Relaxed point defects in La2PbO4 (Fd-3m)

Each is one defect in a periodic cell, named by the atoms that it adds and removes. Nearby atoms may have rearranged, and its site needn't be the most stable one. Unless it was free, the lattice is the bulk crystal's, which may come from another functional.

N in place of one O atom (La16NO31Pb8, charge -1), relaxed in r2SCAN:
56
Lattice="0 10.3396 0 -10.3396 0 0 0 0 10.3396" pbc="T T T"
O -2.647 5.385 0.035
O -4.957 7.692 0.035
La -10.23 0.114 0.1
La -7.651 2.689 0.102
La -2.494 7.847 0.068
O -7.82 0.266 0.255
O -10.075 2.524 0.253
Pb -3.886 1.303 1.295
Pb -9.039 6.457 1.296
O -5.006 5.333 2.107
O -2.812 7.534 2.447
O -10.08 0.263 2.509
La -2.662 5.108 2.485
La -5.239 7.675 2.485
N -7.768 2.574 2.572
La -7.655 0.105 2.679
La -10.237 2.687 2.678
O -2.452 2.668 2.656
O -7.677 7.89 2.657
O -0.282 5.087 2.828
O -5.256 10.055 2.828
Pb -6.496 3.842 3.842
Pb -1.282 9.057 3.882
O -2.7 4.947 4.94
O -5.394 7.642 4.942
La -2.669 2.493 5.095
O -0.286 2.83 5.08
La -7.849 7.672 5.095
O -7.515 10.054 5.081
La -0.244 5.24 5.239
La -5.102 10.098 5.237
O -5.016 2.117 5.318
O -8.224 5.326 5.323
O -2.653 0.042 5.373
O -10.298 7.685 5.377
Pb -9.038 1.305 6.449
Pb -3.977 6.364 6.357
O -2.819 2.454 7.517
O -7.886 7.53 7.52
O -5.392 4.948 7.636
O -4.957 0.045 7.685
La -5.24 2.494 7.666
La -7.844 5.108 7.67
O -10.296 5.384 7.688
La -2.494 0.076 7.835
La -10.266 7.848 7.838
O -7.676 2.669 7.888
O -0.04 10.3 7.985
O -2.252 8.088 8.082
Pb -1.283 3.891 9.05
Pb -6.45 9.058 9.049
O -5.252 2.833 10.05
O -7.509 5.091 10.054
La -5.097 5.243 10.092
O -0.04 8.001 10.29
O -2.347 10.303 10.288

N in place of one O atom (La16NO31Pb8, charge +1), loosely relaxed in r2SCAN:
56
Lattice="0 10.3396 0 -10.3396 0 0 0 0 10.3396" pbc="T T T"
La -5.181 5.159 0.025
La -2.596 7.766 0.007
O -7.91 0.183 0.158
O -10.18 2.451 0.157
O -2.769 5.34 0.198
O -5.02 7.575 0.193
Pb -3.888 1.296 1.277
Pb -9.057 6.473 1.28
O -10.18 0.187 2.424
O -2.752 7.593 2.443
La -7.756 0.016 2.585
N -7.769 2.601 2.573
La -0.021 2.608 2.59
La -2.594 5.162 2.608
La -5.181 7.761 2.604
O -0.219 5.035 2.744
O -5.175 5.181 2.654
O -7.602 7.945 2.739
O -5.326 10.137 2.74
O -2.425 2.745 2.752
Pb -6.529 3.831 3.81
Pb -1.29 9.068 3.872
O -0.225 2.749 5.021
O -2.359 5.049 5.032
O -5.313 8.002 5.027
O -7.6 10.139 5.018
La -5.187 0.042 5.149
La -2.596 2.627 5.169
O -5.177 2.668 5.157
La -10.319 5.159 5.154
O -7.69 5.182 5.158
La -7.734 7.763 5.158
O -2.773 0.212 5.313
O -10.146 7.576 5.314
Pb -9.065 1.294 6.453
Pb -3.859 6.495 6.483
O -5.024 0.213 7.561
O -2.753 2.45 7.586
O -10.14 5.341 7.564
O -7.894 7.595 7.585
La -2.599 0.021 7.741
La -5.172 2.626 7.744
La -7.731 5.165 7.743
La -10.331 7.765 7.742
O -7.593 2.746 7.917
O -2.444 7.909 7.896
O -0.154 10.206 7.891
O -5.31 5.044 7.984
Pb -1.293 3.888 9.043
Pb -6.466 9.067 9.045
O -5.324 2.749 10.117
O -7.596 5.038 10.12
O -0.152 7.906 10.189
O -2.447 10.208 10.186
La -0.002 0.015 10.335
La -7.751 2.607 10.319

N in place of one O atom (La16NO31Pb8, atomic moments summing to 0.8 μB), loosely relaxed in r2SCAN:
56
Lattice="0 10.3396 0 -10.3396 0 0 0 0 10.3396" pbc="T T T"
La -10.314 0.04 0.013
La -2.579 7.773 0.004
O -2.722 5.337 0.133
O -5.016 7.627 0.132
O -7.889 0.196 0.186
O -10.153 2.466 0.179
Pb -3.894 1.3 1.282
Pb -9.05 6.457 1.283
O -10.166 0.196 2.438
O -5.077 5.281 2.412
O -2.766 7.587 2.423
N -7.805 2.546 2.544
La -7.741 0.006 2.609
La -0.003 2.619 2.607
La -2.622 5.165 2.569
La -5.186 7.736 2.571
O -2.46 2.728 2.698
O -7.624 7.891 2.702
O -0.224 5.039 2.756
O -5.318 10.132 2.761
Pb -6.525 3.827 3.819
Pb -1.294 9.059 3.872
O -0.221 2.766 5.028
O -2.472 5.025 5.007
O -5.336 7.88 5.009
O -7.575 10.128 5.036
La -2.62 2.584 5.135
La -7.775 7.726 5.137
La -0.047 5.18 5.169
La -5.154 10.304 5.172
O -2.72 0.144 5.325
O -5.077 2.429 5.263
O -7.92 5.269 5.264
O -10.209 7.614 5.33
Pb -9.048 1.296 6.44
Pb -3.883 6.468 6.453
O -5.012 0.144 7.609
O -2.775 2.436 7.561
O -10.206 5.335 7.608
O -7.896 7.575 7.559
La -5.196 2.582 7.72
La -7.767 5.154 7.721
La -2.572 0.019 7.765
La -10.313 7.776 7.773
O -7.628 2.721 7.886
O -5.33 5.017 7.867
O -2.393 7.944 7.93
O -0.127 10.221 7.912
Pb -1.293 3.883 9.042
Pb -6.467 9.057 9.042
O -5.301 2.773 10.123
O -7.572 5.046 10.12
O -0.134 7.938 10.217
O -2.414 10.218 10.204
La -7.729 2.619 10.338
La -5.155 5.193 10.289
